Computed properties of CaPt2ZnGa (P4/nmm)

This crystal was derived from CaPt2ZnSi (P4/nmm; itself a constructed crystal) by replacing Si by Ga.

How was it computed?
We optimised the atoms and lattice with plane-wave r2SCAN in our DFT code, keeping the symmetry. For comparison we relaxed it with the hybrid HSE06 (our DFT code), PBEsol (our DFT code) and the machine-learned potential PET-OMat-S.

Computing times, on virtual CPUs of a shared AMD EPYC server
Method | k-points | One run
r2SCAN (our DFT code) | 7×7×3 | 43 s on 1 CPU
PBEsol (our DFT code) | 7×7×3 | 25 s on 1 CPU
r2SCAN-L (VASP) | 7×7×3 | not given
r2SCAN+D3(BJ) (our DFT code) | 7×7×3 | 74 s on 2 CPUs
HSE06 (our DFT code) | 7×7×3 | 47 s on 6 CPUs
PET-OMat-S | n/a | under 1 s on 1 CPU
One run is the wall time to compute the 10-atom cell from scratch, at fixed geometry with those k-points, plus any analysis of its bands, orbitals and charges, which differs between methods.

HSE06 tends to make a metal's bands too wide and its moments too large, so a GGA is often nearer to measurement. The density of states is a broadened average over interpolated bands, and can be 20% or more from the value at the Fermi level itself.

What does the calculation predict?
Property | r2SCAN | HSE06 | PBEsol | PET-OMat-S
Formation energy (eV/atom) | −0.888 | −0.904 | −0.787 | −0.809
Volume per atom (Å³) | 18.38 | 18.60 | 18.08 | 18.97
Bulk modulus (GPa) | 117 | 110 | 118 | 101
Density of states at E_F (states/eV per atom) | 0.35 | 0.30 | 0.37 | n/a
Shear modulus (GPa) | 33 | n/a | 31 | 29
Debye temperature from elasticity (K) | 228 | n/a | 220 | 215

It has no band gap in r2SCAN. It has none in HSE06 either.

What is known of its stability?
At 0 K, PBEsol finds no imaginary vibration at the zone centre.

Where are the atoms?
The crystal is tetragonal (P4/nmm). Its primitive cell in JSON:
{"lattice_angstrom": [[4.097, 0.0, 0.0], [0.0, 4.097, 0.0], [0.0, 0.0, 10.9481]], "species": ["Ga", "Ga", "Ca", "Ca", "Zn", "Zn", "Pt", "Pt", "Pt", "Pt"], "fractional": [[0.5, 0.0, 0.8664], [0.0, 0.5, 0.1336], [0.5, 0.0, 0.2539], [0.0, 0.5, 0.7461], [0.0, 0.0, 0.5], [0.5, 0.5, 0.5], [0.0, 0.0, 0.0], [0.5, 0.5, 0.0], [0.5, 0.0, 0.6419], [0.0, 0.5, 0.3581]]}